Relaxed structures from a DFT study of the Σ5 (001) twist grain boundary in rock-salt TiN

They can include metastable forms and reference structures, such as a clean host or a free molecule. Learned potentials proposed many of the starting structures, and made any amorphous part.

One form of the boundary (58 N and 58 Ti atoms), relaxed in r2SCAN:
116
Lattice="6.6917 0 0 0 6.6917 0 0 0 25.5647" pbc="T T T"
N 0 0 0
Ti 4.684 0.661 0
N 2.671 1.338 0
Ti 0.661 2.007 0
N 5.353 2.671 0
Ti 3.346 3.346 0
N 1.338 4.02 0
Ti 6.03 4.684 0
N 4.02 5.353 0
Ti 2.007 6.03 0
Ti 0 0 2.068
N 4.679 0.674 2.119
Ti 2.661 1.326 2.141
N 0.674 2.012 2.119
Ti 5.366 2.661 2.141
N 3.346 3.346 2.124
Ti 1.326 4.031 2.141
N 6.018 4.679 2.119
Ti 4.031 5.366 2.141
N 2.012 6.018 2.119
Ti 3.346 3.346 4.134
N 0 0 4.175
Ti 4.71 0.672 4.245
N 2.673 1.345 4.241
Ti 0.672 1.981 4.245
N 5.347 2.673 4.241
N 1.345 4.019 4.241
Ti 6.02 4.71 4.245
N 4.019 5.347 4.241
Ti 1.981 6.02 4.245
Ti 2.421 1.079 6.332
Ti 5.613 2.421 6.332
Ti 1.079 4.27 6.332
Ti 4.27 5.613 6.332
N 4.448 0.878 6.364
N 0.878 2.244 6.364
N 5.814 4.448 6.364
N 2.244 5.814 6.364
N 2.023 0.696 8.541
N 5.995 2.023 8.541
N 0.696 4.669 8.541
N 4.669 5.995 8.541
Ti 4.07 1.316 8.569
Ti 1.316 2.621 8.569
N 3.346 3.346 8.587
Ti 5.376 4.07 8.569
Ti 2.621 5.376 8.569
Ti 0 0 8.682
Ti 3.346 3.346 10.647
N 0 0 10.66
Ti 2.029 0.697 10.656
N 4.019 1.335 10.667
Ti 5.995 2.029 10.656
N 1.335 2.673 10.667
N 5.357 4.019 10.667
Ti 0.697 4.662 10.656
N 2.673 5.357 10.667
Ti 4.662 5.995 10.656
Ti 0 0 12.782
N 2.009 0.673 12.782
Ti 4.022 1.333 12.782
N 6.018 2.009 12.782
Ti 1.333 2.67 12.782
N 3.346 3.346 12.782
Ti 5.359 4.022 12.782
N 0.673 4.683 12.782
Ti 2.67 5.359 12.782
N 4.683 6.018 12.782
N 0 0 14.905
Ti 2.029 0.697 14.908
N 4.019 1.335 14.897
Ti 5.995 2.029 14.908
N 1.335 2.673 14.897
Ti 3.346 3.346 14.917
N 5.357 4.019 14.897
Ti 0.697 4.662 14.908
N 2.673 5.357 14.897
Ti 4.662 5.995 14.908
Ti 0 0 16.883
N 2.023 0.696 17.024
Ti 4.07 1.316 16.995
N 5.995 2.023 17.024
Ti 1.316 2.621 16.995
N 3.346 3.346 16.978
Ti 5.376 4.07 16.995
N 0.696 4.669 17.024
Ti 2.621 5.376 16.995
N 4.669 5.995 17.024
N 4.448 0.878 19.2
Ti 2.421 1.079 19.232
N 0.878 2.244 19.2
Ti 5.613 2.421 19.232
Ti 1.079 4.27 19.232
N 5.814 4.448 19.2
Ti 4.27 5.613 19.232
N 2.244 5.814 19.2
Ti 4.71 0.672 21.32
N 2.673 1.345 21.323
Ti 0.672 1.981 21.32
N 5.347 2.673 21.323
N 1.345 4.019 21.323
Ti 6.02 4.71 21.32
N 4.019 5.347 21.323
Ti 1.981 6.02 21.32
N 0 0 21.389
Ti 3.346 3.346 21.43
N 4.679 0.674 23.446
Ti 2.661 1.326 23.423
N 0.674 2.012 23.446
Ti 5.366 2.661 23.423
N 3.346 3.346 23.441
Ti 1.326 4.031 23.423
N 6.018 4.679 23.446
Ti 4.031 5.366 23.423
N 2.012 6.018 23.446
Ti 0 0 23.497

One form of the boundary (60 N and 60 Ti atoms), relaxed in r2SCAN:
120
Lattice="6.6917 0 0.0036 0 6.6917 0 -1.363 0 26.6372" pbc="T T T"
N 5.689 3.681 1.04
N 1.672 5.023 1.04
Ti 6.354 5.69 0.998
N 4.352 6.353 1.04
Ti 2.338 0.336 1.09
N 0.331 1.004 1.065
Ti 5.008 1.667 1.087
N 3.01 2.344 1.056
Ti 1.009 3.021 1.085
Ti 3.693 4.345 1.102
Ti 0.31 0.963 3.148
N 2.346 0.339 3.195
N 5.015 1.677 3.194
Ti 3.012 2.345 3.197
N 1.007 3.013 3.193
Ti 5.715 3.732 3.165
N 3.678 4.348 3.188
Ti 1.639 5.044 3.174
N 6.357 5.689 3.157
Ti 4.381 6.33 3.172
Ti 2.287 0.313 5.19
Ti 5.049 1.622 5.185
Ti 0.971 3.06 5.185
Ti 3.736 4.377 5.181
N 0.314 0.991 5.279
N 5.708 3.698 5.281
N 1.655 5.04 5.277
N 4.368 6.341 5.279
N 3.011 2.344 5.518
Ti 6.361 5.694 5.719
Ti 3.002 2.348 7.6
N -0.34 5.69 7.801
N 3.655 0.352 8.038
N 1.017 1.694 8.042
N 4.995 2.995 8.04
N 2.357 4.337 8.04
Ti 5.627 1.031 8.138
Ti 0.384 3.659 8.129
Ti 4.314 4.968 8.134
Ti 1.7 6.406 8.134
N 5.685 1.002 10.131
Ti 1.032 1.698 10.145
Ti 4.982 2.984 10.147
N 0.325 3.685 10.124
N 4.348 5.023 10.125
Ti -0.34 5.691 10.122
N 1.665 6.358 10.126
Ti 3.648 0.386 10.154
N 3.006 2.343 10.162
Ti 2.361 4.309 10.171
Ti 5.67 1 12.217
Ti 0.333 3.681 12.229
Ti 4.355 5.012 12.232
Ti 1.662 6.366 12.234
N 3.674 0.335 12.279
N 0.999 1.677 12.279
Ti 3.009 2.344 12.321
N 5.011 3.007 12.279
N 2.34 4.35 12.254
N -0.339 5.69 12.263
Ti 2.334 4.347 14.317
Ti 3.681 0.325 14.404
N 5.682 1.001 14.375
Ti 0.988 1.679 14.406
N 3.003 2.342 14.384
Ti 5.009 3.01 14.409
N 0.332 3.684 14.359
N 4.344 5.015 14.359
Ti -0.327 5.692 14.421
N 1.669 6.357 14.359
N 3.678 0.333 16.512
Ti 5.683 1.001 16.516
N 0.995 1.669 16.513
Ti 2.981 2.383 16.467
N 5.018 3.006 16.514
Ti 0.361 3.707 16.491
N 2.337 4.349 16.476
Ti 4.311 4.994 16.493
N -0.342 5.69 16.507
Ti 1.695 6.306 16.484
Ti 3.642 0.286 18.503
Ti 1.028 1.724 18.504
Ti 4.959 3.033 18.509
Ti -0.285 5.661 18.5
N 2.985 2.355 18.598
N 0.348 3.697 18.598
N 4.326 4.997 18.596
N 1.688 6.34 18.6
N 5.682 1.002 18.837
Ti 2.341 4.344 19.038
Ti -1.019 0.998 20.919
N 2.332 4.348 21.12
N 0.974 0.351 21.359
N 3.688 1.652 21.361
N -0.365 2.994 21.357
N 5.029 5.7 21.359
Ti 3.056 6.379 21.448
Ti 1.607 2.315 21.457
Ti 4.372 3.632 21.453
Ti 0.294 5.07 21.453
N 1.664 2.344 23.449
N 4.336 3.679 23.445
Ti 2.331 4.346 23.441
N 0.328 5.014 23.444
N 2.997 6.352 23.443
Ti 0.961 0.361 23.466
N -1.015 1.003 23.481
Ti 3.704 1.648 23.464
Ti -0.372 2.96 23.473
Ti 5.033 5.729 23.49
Ti 1.65 2.346 25.536
Ti 3.005 6.356 25.548
N 0.991 0.338 25.598
Ti -1.011 1.002 25.64
N 3.671 1.669 25.598
N -0.347 3.011 25.598
Ti 4.333 3.671 25.553
N 2.332 4.347 25.582
Ti 0.335 5.025 25.551
N 5.012 5.687 25.573

One form of the boundary (60 N and 60 Ti atoms), relaxed in r2SCAN:
120
Lattice="6.6917 0 -0.0036 0 6.6917 0 1.363 0 26.6371" pbc="T T T"
N 5.685 3.684 1.04
Ti 3.684 4.347 0.998
N 1.674 5.015 1.04
N 4.348 6.357 1.04
Ti 2.336 0.325 1.085
N 0.336 1.001 1.056
Ti 5.03 1.679 1.087
N 3.015 2.342 1.065
Ti 1.008 3.01 1.09
Ti 6.344 5.692 1.102
Ti 3.036 2.383 3.148
N 2.339 0.333 3.193
Ti 0.334 1.001 3.197
N 5.022 1.669 3.193
N 1 3.006 3.195
Ti 5.656 3.707 3.172
N 3.68 4.349 3.157
Ti 1.707 4.994 3.174
N 6.359 5.69 3.188
Ti 4.322 6.306 3.165
Ti 2.375 0.286 5.185
Ti 4.989 1.724 5.185
Ti 1.059 3.033 5.19
Ti 6.302 5.661 5.181
N 3.032 2.355 5.279
N 5.669 3.697 5.279
N 1.691 4.998 5.277
N 4.329 6.34 5.281
N 0.335 1.002 5.522
Ti 3.676 4.344 5.719
Ti 7.036 0.998 7.597
N 3.685 4.348 7.801
N 5.043 0.351 8.04
N 2.329 1.652 8.042
N 6.383 2.994 8.038
N 0.988 5.7 8.04
Ti 4.41 2.315 8.138
Ti 1.645 3.632 8.134
Ti 5.723 5.07 8.134
Ti 2.962 6.379 8.129
Ti 5.056 0.361 10.147
Ti 2.314 1.648 10.144
N 4.353 2.344 10.13
N 1.681 3.679 10.125
Ti 3.686 4.346 10.122
N 5.69 5.014 10.125
N 3.021 6.352 10.124
N 7.032 1.003 10.162
Ti 6.389 2.96 10.154
Ti 0.984 5.729 10.171
Ti 4.368 2.346 12.217
Ti 1.684 3.671 12.234
Ti 5.682 5.025 12.232
Ti 3.012 6.356 12.229
N 5.026 0.338 12.279
Ti 7.028 1.002 12.321
N 2.346 1.669 12.279
N 6.364 3.011 12.279
N 3.685 4.347 12.263
N 1.006 5.687 12.253
Ti 1.012 5.69 14.317
Ti 5.028 0.336 14.409
N 7.035 1.004 14.384
Ti 2.358 1.667 14.406
N 4.356 2.344 14.375
Ti 6.357 3.021 14.404
N 1.677 3.681 14.359
Ti 3.673 4.345 14.421
N 5.694 5.022 14.359
N 3.014 6.353 14.359
N 5.02 0.339 16.514
Ti 7.056 0.963 16.467
N 2.351 1.677 16.512
Ti 4.355 2.345 16.516
N 6.359 3.013 16.512
Ti 1.651 3.732 16.484
N 3.688 4.348 16.507
Ti 5.727 5.044 16.493
N 1.009 5.689 16.476
Ti 2.985 6.33 16.491
Ti 5.079 0.313 18.509
Ti 2.317 1.622 18.504
Ti 6.395 3.06 18.503
Ti 3.63 4.377 18.499
N 7.052 0.991 18.598
N 1.658 3.698 18.6
N 5.711 5.04 18.596
N 2.998 6.341 18.598
N 4.355 2.344 18.837
Ti 1.005 5.694 19.041
Ti 4.364 2.348 20.919
N 7.706 5.69 21.116
N 3.711 0.352 21.356
N 6.349 1.694 21.361
N 2.371 2.995 21.359
Ti 6.982 3.659 21.448
N 5.009 4.337 21.359
Ti 1.739 1.031 21.457
Ti 3.051 4.968 21.453
Ti 5.666 6.406 21.453
N 1.681 1.002 23.449
N 7.041 3.685 23.443
N 3.018 5.023 23.444
Ti 7.706 5.691 23.441
N 5.701 6.358 23.444
Ti 3.718 0.386 23.473
Ti 6.334 1.698 23.463
N 4.36 2.343 23.481
Ti 2.384 2.984 23.466
Ti 5.005 4.308 23.49
Ti 1.696 1 25.536
Ti 7.032 3.681 25.547
N 3.692 0.335 25.598
N 6.367 1.677 25.598
Ti 4.357 2.344 25.64
N 2.355 3.007 25.598
N 5.026 4.35 25.572
Ti 3.011 5.012 25.551
N 7.705 5.69 25.582
Ti 5.704 6.366 25.553

One form of the boundary (114 N and 114 Ti atoms), relaxed in r2SCAN:
228
Lattice="6.6917 0 -0.0003 0 13.3833 -0.0001 -0.0283 -0.0301 25.4655" pbc="T T T"
N 0 0 0
Ti 4.679 0.673 0.003
Ti 0.67 2.008 -0.002
N 1.34 4.017 -0.001
N 4.021 5.354 -0.002
N 0 6.692 0
Ti 4.675 7.363 0.006
N 2.669 8.029 0.002
Ti 0.665 8.701 0.009
N 5.351 9.366 0.001
Ti 3.342 10.033 0.022
N 1.333 10.711 0.011
Ti 6.02 11.375 0.002
N 4.016 12.048 0.022
Ti 0.009 0.002 2.111
N 4.691 0.676 2.105
Ti 2.676 1.314 2.075
N 0.678 2.011 2.108
Ti 5.375 2.654 2.119
N 3.35 3.346 2.116
N 6.023 4.677 2.113
Ti 4.046 5.37 2.135
N 2.013 6.011 2.122
Ti -0.001 6.688 2.123
N 4.677 7.365 2.114
Ti 2.646 8.009 2.134
N 0.668 8.705 2.12
N 3.342 10.039 2.128
Ti 1.318 10.742 2.146
N 6.015 11.377 2.123
Ti 4.028 12.073 2.134
N 2.01 12.716 2.149
Ti 1.321 4.03 2.156
Ti 5.367 9.342 2.151
Ti 3.339 3.306 4.102
Ti 3.327 10.059 4.104
N 0.022 0.006 4.242
Ti 4.65 0.735 4.221
N 2.672 1.343 4.174
Ti 0.762 1.955 4.165
N 5.377 2.652 4.203
Ti 5.995 4.658 4.226
N 4.036 5.348 4.237
Ti 2.004 5.957 4.239
N -0.004 6.687 4.203
Ti 4.662 7.396 4.211
N 2.647 8.021 4.237
Ti 0.7 8.701 4.216
N 5.35 9.354 4.242
N 1.325 10.745 4.247
Ti 5.988 11.394 4.234
N 4.028 12.078 4.243
N 1.34 3.981 4.308
Ti 2.041 12.725 4.339
N 4.453 0.979 6.3
Ti 5.772 2.311 6.332
Ti 0.987 4.342 6.402
N 5.653 4.284 6.366
N 2.404 5.619 6.39
Ti 4.381 5.731 6.389
Ti 2.29 7.632 6.4
N 4.26 7.742 6.384
Ti 5.701 9.009 6.387
N 1.029 9.083 6.378
Ti 0.933 11.039 6.41
N 5.604 11.002 6.38
N 2.394 12.236 6.42
Ti 4.271 12.455 6.371
Ti 3.998 1.301 8.354
N 6.031 1.985 8.419
Ti 1.393 2.593 8.545
N 3.336 3.307 8.488
Ti 5.335 3.992 8.483
N 0.682 4.662 8.504
Ti 2.651 5.342 8.505
N 4.681 5.992 8.493
N 1.991 7.356 8.502
Ti 4.019 8.036 8.508
N 5.994 8.69 8.502
Ti 1.333 9.331 8.516
Ti 5.312 10.726 8.493
N 0.648 11.363 8.508
Ti 2.609 12.047 8.501
N 4.649 12.697 8.486
Ti 0.019 0.013 8.623
N 1.988 0.666 8.552
Ti 6.675 6.679 8.624
N 3.33 10.025 8.563
N 6.674 -0.014 10.605
Ti 2.018 0.656 10.648
N 4.009 1.318 10.572
Ti 5.99 2.009 10.557
N 1.321 2.656 10.604
Ti 3.336 3.314 10.631
N 5.348 3.997 10.6
Ti 0.677 4.656 10.588
N 2.66 5.336 10.615
Ti 4.659 5.978 10.59
N 6.678 6.678 10.612
Ti 2.009 7.366 10.601
N 4.005 8.013 10.623
Ti 5.983 8.703 10.601
N 1.315 9.35 10.629
N 5.338 10.702 10.626
Ti 0.675 11.346 10.594
N 2.65 12.033 10.626
Ti 4.638 12.691 10.598
Ti 3.324 10.032 10.651
Ti -0.015 -0.015 12.733
N 1.996 0.657 12.748
Ti 4.003 1.315 12.735
N 6.008 1.993 12.719
Ti 1.326 2.667 12.713
N 3.335 3.329 12.722
Ti 5.335 3.99 12.719
N 0.661 4.666 12.727
Ti 2.673 5.343 12.725
N 4.672 6 12.728
Ti -0.015 6.677 12.733
N 1.991 7.353 12.738
Ti 3.989 8.01 12.74
N 6.001 8.687 12.739
Ti 1.327 9.363 12.746
N 3.327 10.024 12.744
N 0.655 11.36 12.747
Ti 2.66 12.038 12.731
N 4.666 12.696 12.717
Ti 5.337 10.686 12.752
N 4.013 1.32 14.84
N 1.324 2.651 14.839
Ti 3.338 3.321 14.815
N 5.347 4.003 14.837
N 2.658 5.34 14.842
Ti 3.326 10.039 14.835
Ti 4.644 12.697 14.818
N -0.012 -0.017 14.861
Ti 2.025 0.662 14.868
Ti 5.988 2.007 14.871
Ti 0.68 4.65 14.865
Ti 4.653 5.987 14.864
N -0.015 6.675 14.853
Ti 2.004 7.375 14.875
N 4.003 8.017 14.851
Ti 5.986 8.697 14.878
N 1.314 9.356 14.866
N 5.341 10.697 14.862
Ti 0.672 11.344 14.908
N 2.653 12.035 14.893
Ti -0.013 6.674 16.842
Ti 6.644 13.34 16.842
N 3.333 3.328 16.903
Ti 5.329 4.022 16.95
Ti 5.269 10.76 16.92
N 4.674 12.687 16.914
N 2.014 0.656 16.979
Ti 4.054 1.306 16.965
N 6.014 1.99 16.958
Ti 1.351 2.627 16.973
N 0.668 4.663 16.964
Ti 2.643 5.317 16.958
N 4.671 5.997 16.963
N 1.982 7.361 16.972
Ti 4.012 8.011 16.961
N 5.98 8.691 16.961
Ti 1.327 9.361 16.982
N 3.326 10.046 16.977
N 0.631 11.368 17.046
Ti 2.665 12.052 17.111
N 4.268 1.117 19.046
Ti 2.391 0.898 19.094
Ti 5.729 2.314 19.055
N 1.058 2.351 19.086
Ti 0.961 4.344 19.078
N 5.633 4.27 19.088
N 2.402 5.611 19.082
Ti 4.372 5.721 19.066
Ti 2.282 7.622 19.077
N 4.258 7.734 19.076
Ti 5.675 9.011 19.064
N 1.009 9.069 19.1
Ti 0.891 11.042 19.133
N 2.209 12.374 19.166
Ti 4.621 0.628 21.127
N 2.634 1.275 21.223
Ti 0.675 1.959 21.232
N 5.337 2.608 21.219
N 1.313 3.999 21.223
Ti 5.963 4.652 21.25
N 4.015 5.332 21.228
Ti 4.659 7.396 21.227
N 2.626 8.005 21.229
Ti 0.668 8.695 21.239
N 5.322 9.372 21.157
Ti 2.012 12.618 21.245
N 6.641 13.347 21.224
Ti 2 5.957 21.255
N 6.667 6.666 21.263
N 1.285 10.701 21.262
Ti 5.9 11.398 21.3
N 3.99 12.01 21.292
Ti 3.335 3.294 21.361
Ti 3.324 10.047 21.363
N 4.652 0.637 23.317
Ti 2.634 1.28 23.331
N 0.647 1.976 23.343
Ti 5.345 2.611 23.32
N 3.321 3.314 23.337
Ti 1.295 4.011 23.315
N 5.994 4.648 23.346
Ti 4.017 5.344 23.331
Ti 6.663 6.665 23.343
N 4.65 7.342 23.343
Ti 2.617 7.983 23.331
Ti 5.341 9.323 23.31
N 3.312 10.007 23.349
Ti 1.287 10.699 23.347
N 1.986 5.988 23.351
N 0.639 8.676 23.353
N 5.985 11.342 23.357
Ti 3.986 12.039 23.391
N 1.972 12.677 23.361
Ti 6.653 13.352 23.354
N 2.646 1.305 25.443
Ti 3.32 3.32 25.444
N 5.33 2.642 25.454
Ti 5.997 4.652 25.457
Ti 1.988 5.99 25.46
Ti 1.984 12.68 25.462

One form of the boundary (65 N and 65 Ti atoms), relaxed in r2SCAN:
130
Lattice="6.6917 0 0 0 6.6917 -0.0004 0.6539 1.9949 28.7453" pbc="T T T"
Ti 0 0 0
N 4.683 0.668 0.026
Ti 2.673 1.342 0.002
N 0.667 2.006 0
N 3.346 3.346 0
Ti 1.334 4.015 0.016
N 6.024 4.684 0
Ti 4.018 5.348 -0.001
Ti 2.004 6.018 2.049
Ti 4.675 0.674 2.111
N 2.672 1.337 2.112
Ti 0.668 2.001 2.143
N 5.352 2.678 2.126
Ti 3.349 3.356 2.142
N 1.34 4.015 2.108
Ti 6.027 4.676 2.144
N 4.012 5.353 2.113
N 6.693 6.689 2.113
N 4.685 0.67 4.248
Ti 2.647 1.295 4.225
N 3.347 3.342 4.249
Ti 1.359 4.054 4.216
N 6.016 4.68 4.25
Ti 3.976 5.381 4.228
N 2.005 6.021 4.223
Ti 6.729 6.666 4.227
N 0.664 2.009 4.25
Ti 5.351 2.67 4.263
Ti 0.691 1.961 6.247
Ti 3.314 3.386 6.244
Ti 6.063 4.71 6.246
Ti 4.634 0.642 6.253
N 2.657 1.323 6.333
N 1.353 4.026 6.334
N 3.999 5.368 6.336
N 6.7 6.673 6.333
N 5.348 2.674 6.569
Ti 2.004 6.019 6.745
Ti 5.346 2.67 8.649
N 2 6.016 8.848
N 5.994 0.68 9.093
N 3.356 2.021 9.094
N 0.644 3.319 9.093
N 4.697 4.659 9.094
Ti 1.278 1.357 9.184
Ti 2.722 3.983 9.183
Ti 6.659 5.293 9.184
Ti 4.033 6.737 9.183
N 1.332 1.329 11.177
Ti 3.372 2.025 11.2
N 5.346 2.67 11.229
Ti 0.628 3.313 11.201
N 2.668 4.01 11.177
Ti 4.702 4.643 11.201
N 6.686 5.348 11.177
Ti 2 6.016 11.21
N 4.005 6.683 11.177
Ti 5.99 7.389 11.2
Ti 1.308 1.339 13.283
N 3.34 2.001 13.333
N 0.66 3.338 13.333
Ti 2.692 4 13.284
N 4.678 4.676 13.333
Ti 6.676 5.324 13.283
N 2 6.015 13.295
Ti 4.015 6.707 13.284
N 6.014 7.355 13.333
Ti 5.346 2.67 13.373
N 1.332 1.33 15.412
N 2.668 4.009 15.412
N 6.685 5.347 15.412
Ti 2 6.015 15.372
N 4.006 6.684 15.412
Ti 3.33 1.978 15.462
N 5.346 2.67 15.45
Ti 0.669 3.361 15.462
Ti 4.654 4.685 15.461
Ti 6.038 7.346 15.462
Ti 1.356 1.296 17.545
Ti 5.346 2.669 17.535
Ti 2.644 4.042 17.544
Ti 6.718 5.371 17.545
N 2 6.015 17.516
Ti 3.974 6.66 17.545
N 3.34 2.002 17.569
N 0.659 3.337 17.569
N 4.678 4.675 17.569
N 6.013 7.356 17.568
Ti 3.313 1.948 19.562
Ti 0.686 3.392 19.561
Ti 4.624 4.702 19.562
Ti 6.067 7.328 19.562
N 2.649 4.026 19.652
N 6.702 5.366 19.653
N 3.99 6.664 19.651
N 1.351 8.005 19.653
N 5.346 2.669 19.897
Ti 2 6.014 20.096
Ti 5.341 2.666 22
N 1.998 6.011 22.177
N 0.646 2.012 22.412
N 3.347 3.317 22.409
N 5.993 4.659 22.412
N 4.689 7.362 22.412
Ti 1.282 3.975 22.499
Ti 4.032 5.299 22.501
Ti 6.655 6.724 22.498
Ti 2.711 8.043 22.492
Ti 0.617 2.018 24.518
N 5.341 2.664 24.523
Ti 3.37 3.304 24.518
N 1.33 4.005 24.495
Ti 5.986 4.631 24.53
N 3.999 5.343 24.496
Ti 1.995 6.015 24.482
N 6.682 6.676 24.495
Ti 4.699 7.39 24.521
N 2.661 8.015 24.497
N 0.653 1.996 26.632
N 3.333 3.332 26.632
Ti 1.318 4.009 26.602
N 6.006 4.67 26.637
Ti 3.996 5.329 26.604
N 1.993 6.007 26.62
Ti 6.677 6.684 26.602
N 4.674 7.347 26.634
Ti 2.671 8.011 26.635
Ti 5.342 2.667 26.697
Ti 6.012 4.67 28.729
N 2.662 8.017 28.72

The boundary's supercell (116 N and 116 Ti atoms), relaxed in r2SCAN:
232
Lattice="6.6917 6.6917 0 -6.6917 6.6917 0 0 0 25.5647" pbc="T T T"
N 0 0 0
Ti 0.662 2.006 0
N -1.339 2.671 0
Ti -3.346 3.346 0
Ti 3.346 3.346 0
N 1.339 4.021 0
Ti -0.662 4.685 0
N -2.671 5.353 0
N 4.021 5.353 0
Ti -4.686 6.03 0
Ti 2.005 6.03 0
N 0 6.692 0
Ti -2.005 7.353 0
Ti 4.686 7.354 0
N -4.021 8.03 0
N 2.671 8.03 0
Ti 0.662 8.698 0
N -1.339 9.363 0
N 1.339 10.712 0
Ti -0.662 11.377 0
Ti 0 0 2.066
N 0.673 2.012 2.119
Ti -1.326 2.661 2.14
N -3.346 3.346 2.123
N 3.346 3.346 2.123
Ti 1.326 4.031 2.14
N -0.673 4.68 2.119
Ti -2.661 5.366 2.14
Ti 4.031 5.366 2.14
N -4.68 6.018 2.119
N 2.012 6.018 2.119
Ti 0 6.692 2.066
N -2.012 7.365 2.119
N 4.68 7.365 2.119
Ti -4.031 8.017 2.14
Ti 2.661 8.017 2.14
N 0.673 8.703 2.119
Ti -1.326 9.352 2.14
Ti 1.326 10.722 2.14
N -0.673 11.372 2.119
Ti -3.346 3.346 4.132
Ti 3.346 3.346 4.132
N 0 0 4.174
Ti 0.672 1.98 4.246
N -1.345 2.673 4.238
N 1.345 4.018 4.238
Ti -0.673 4.711 4.247
N -2.673 5.346 4.238
N 4.018 5.347 4.238
Ti -4.711 6.019 4.246
Ti 1.981 6.019 4.247
N 0 6.692 4.174
Ti -1.98 7.364 4.247
Ti 4.71 7.364 4.247
N -4.018 8.036 4.238
N 2.673 8.037 4.238
Ti 0.673 8.673 4.246
N -1.345 9.365 4.238
N 1.345 10.71 4.238
Ti -0.673 11.403 4.246
Ti -1.08 2.422 6.331
Ti 1.08 4.268 6.33
Ti -2.423 5.611 6.33
Ti 4.268 5.611 6.331
Ti -4.268 7.772 6.33
Ti 2.422 7.772 6.331
Ti -1.08 9.115 6.33
Ti 1.08 10.96 6.33
N 0.877 2.24 6.364
N -0.877 4.449 6.364
N -4.45 5.815 6.364
N 2.241 5.815 6.364
N -2.24 7.568 6.364
N 4.45 7.568 6.364
N 0.876 8.933 6.364
N -0.876 11.142 6.364
N -0.696 2.023 8.542
N 0.696 4.668 8.542
N -2.023 5.995 8.542
N 4.668 5.995 8.542
N -4.668 7.388 8.542
N 2.023 7.388 8.542
N -0.696 8.715 8.542
N 0.696 11.36 8.542
Ti 1.313 2.616 8.566
N -3.346 3.345 8.587
N 3.346 3.345 8.588
Ti -1.313 4.074 8.566
Ti -4.074 5.378 8.566
Ti 2.617 5.378 8.566
Ti -2.617 8.005 8.566
Ti 4.075 8.005 8.566
Ti 1.314 9.309 8.566
Ti -1.314 10.766 8.566
Ti 0 -0.001 8.685
Ti 0 6.692 8.685
Ti -3.346 3.346 10.645
Ti 3.346 3.345 10.645
N 0 0 10.661
Ti -0.698 2.03 10.658
N 1.336 2.673 10.667
N -1.336 4.019 10.667
Ti 0.698 4.662 10.658
N -4.019 5.356 10.667
N 2.673 5.356 10.667
Ti -2.03 5.994 10.658
Ti 4.662 5.994 10.658
N 0 6.692 10.661
Ti -4.662 7.389 10.658
Ti 2.03 7.389 10.658
N -2.673 8.027 10.667
N 4.019 8.027 10.667
Ti -0.697 8.721 10.658
N 1.336 9.364 10.667
N -1.336 10.71 10.667
Ti 0.697 11.353 10.658
Ti 0 0 12.782
N -0.673 2.009 12.782
Ti 1.335 2.669 12.783
N -3.346 3.346 12.782
N 3.346 3.346 12.782
Ti -1.335 4.022 12.782
N 0.673 4.682 12.782
Ti -4.022 5.357 12.782
Ti 2.669 5.357 12.782
N -2.009 6.019 12.782
N 4.683 6.019 12.782
Ti 0 6.692 12.782
N -4.683 7.365 12.782
N 2.009 7.365 12.782
Ti -2.669 8.026 12.783
Ti 4.022 8.026 12.782
N -0.673 8.701 12.782
Ti 1.335 9.361 12.783
Ti -1.335 10.714 12.782
N 0.673 11.374 12.782
N 0 0 14.904
Ti -0.697 2.03 14.907
N 1.336 2.673 14.898
Ti -3.346 3.346 14.92
Ti 3.346 3.346 14.92
N -1.336 4.019 14.898
Ti 0.697 4.662 14.907
N -4.019 5.356 14.898
N 2.673 5.356 14.898
Ti -2.03 5.994 14.907
Ti 4.662 5.994 14.906
N 0 6.692 14.904
Ti -4.662 7.389 14.906
Ti 2.03 7.389 14.907
N -2.673 8.028 14.898
N 4.019 8.027 14.898
Ti -0.698 8.722 14.906
N 1.336 9.365 14.898
N -1.336 10.711 14.898
Ti 0.698 11.354 14.907
Ti 0 0.001 16.88
Ti 0 6.692 16.88
N -0.696 2.023 17.023
Ti 1.314 2.617 16.998
N -3.346 3.346 16.977
N 3.346 3.346 16.977
Ti -1.314 4.074 16.999
N 0.696 4.668 17.022
Ti -4.075 5.378 16.999
Ti 2.617 5.378 16.998
N -2.023 5.996 17.023
N 4.668 5.996 17.022
N -4.668 7.388 17.022
N 2.023 7.388 17.023
Ti -2.617 8.006 16.999
Ti 4.074 8.005 16.999
N -0.696 8.715 17.023
Ti 1.313 9.309 16.999
Ti -1.313 10.767 16.999
N 0.696 11.36 17.023
N 0.876 2.241 19.201
Ti -1.08 2.423 19.235
Ti 1.08 4.268 19.235
N -0.876 4.45 19.201
Ti -2.422 5.612 19.234
Ti 4.268 5.612 19.235
N -4.45 5.815 19.2
N 2.24 5.816 19.201
N -2.241 7.569 19.2
N 4.45 7.568 19.201
Ti -4.268 7.772 19.234
Ti 2.423 7.772 19.234
N 0.877 8.934 19.201
Ti -1.08 9.115 19.234
Ti 1.08 10.961 19.234
N -0.877 11.143 19.201
Ti 0.673 1.98 21.318
N -1.345 2.673 21.327
N 1.345 4.018 21.327
Ti -0.673 4.71 21.318
N -2.673 5.347 21.327
N 4.018 5.347 21.327
Ti -4.71 6.019 21.318
Ti 1.98 6.019 21.318
Ti -1.981 7.364 21.318
Ti 4.711 7.365 21.318
N -4.018 8.037 21.327
N 2.673 8.037 21.327
Ti 0.673 8.672 21.318
N -1.345 9.365 21.327
N 1.345 10.71 21.327
Ti -0.672 11.403 21.318
N 0 0 21.39
Ti -3.346 3.346 21.433
Ti 3.346 3.346 21.433
N 0 6.692 21.39
N 0.673 2.012 23.446
Ti -1.326 2.661 23.425
N -3.346 3.346 23.442
N 3.346 3.346 23.442
Ti 1.326 4.031 23.425
N -0.673 4.68 23.446
Ti -2.661 5.366 23.425
Ti 4.031 5.366 23.425
N -4.68 6.018 23.446
N 2.012 6.018 23.446
N -2.012 7.365 23.446
N 4.68 7.365 23.446
Ti -4.031 8.017 23.425
Ti 2.661 8.017 23.425
N 0.673 8.704 23.446
Ti -1.326 9.353 23.425
Ti 1.326 10.722 23.425
N -0.673 11.372 23.446
Ti 0 0 23.499
Ti 0 6.692 23.498
